Relaxed structures: Fm-3m Ar(100) on Immm Rb2PtS2(001)

2 cells of Ar(100) on 1 of Rb2PtS2(001), with [011] along [100]; the film is strained by −0.5% and −0.8% in the plane and +1.2% along its normal. The learned potential PET-MAD placed the film on the substrate, for up to three pairs of terminations. DFT then relaxed up to 6 Å on each side of the interface, with the rest of the substrate held and the rest of the film rigid, and the same atoms of each slab alone.

The interface (Ar14Pt5Rb10S10), relaxed in r2SCAN+rVV10:
39
Lattice="3.6415 0 0 0 7.2623 0 0 0 56" pbc="T T F"
Rb 1.82 3.635 6.943
Pt 1.814 0.001 8.606
S 3.637 1.522 8.604
S 3.634 5.741 8.604
Rb 1.814 3.631 10.561
Rb 0.001 7.261 11.639
S 1.821 2.104 13.539
Pt 0 3.631 13.539
S 1.821 5.158 13.539
Rb 0 0 15.417
Rb 1.821 3.631 16.557
Pt 1.821 0 18.435
S 0 1.527 18.435
S 0 5.736 18.435
Rb 1.821 3.631 20.313
Rb 0 0 21.453
S 1.821 2.104 23.331
Pt 0 3.631 23.331
S 1.821 5.158 23.331
Rb 0.004 7.261 25.265
Rb 1.835 3.626 26.323
S 0.02 1.52 28.298
S 0.019 5.737 28.283
Pt 1.84 7.26 28.303
Rb 1.845 3.632 29.916
Ar 1.426 6.329 32.226
Ar 0.058 2.375 32.798
Ar 2.092 4.366 35.413
Ar 2.016 0.712 35.518
Ar 0.247 2.542 38.136
Ar 0.247 6.173 38.136
Ar 2.068 0.726 40.755
Ar 2.068 4.357 40.755
Ar 0.247 2.542 43.376
Ar 0.247 6.173 43.376
Ar 2.05 0.719 46.184
Ar 2.05 4.351 46.184
Ar 0.188 2.535 48.94
Ar 0.188 6.167 48.94

The strained slab of Fm-3m Ar(100) alone (Ar14), relaxed in r2SCAN+rVV10:
14
Lattice="3.6415 0 0 0 7.2623 0 0 0 30.24" pbc="T T F"
Ar 0.222 2.538 6.98
Ar 0.213 6.17 6.967
Ar 2.068 0.729 9.734
Ar 2.075 4.364 9.712
Ar 0.287 2.557 12.468
Ar 0.287 6.188 12.468
Ar 2.107 0.742 15.088
Ar 2.107 4.373 15.088
Ar 0.287 2.557 17.708
Ar 0.287 6.188 17.708
Ar 2.09 0.735 20.517
Ar 2.09 4.366 20.517
Ar 0.228 2.551 23.273
Ar 0.228 6.182 23.273
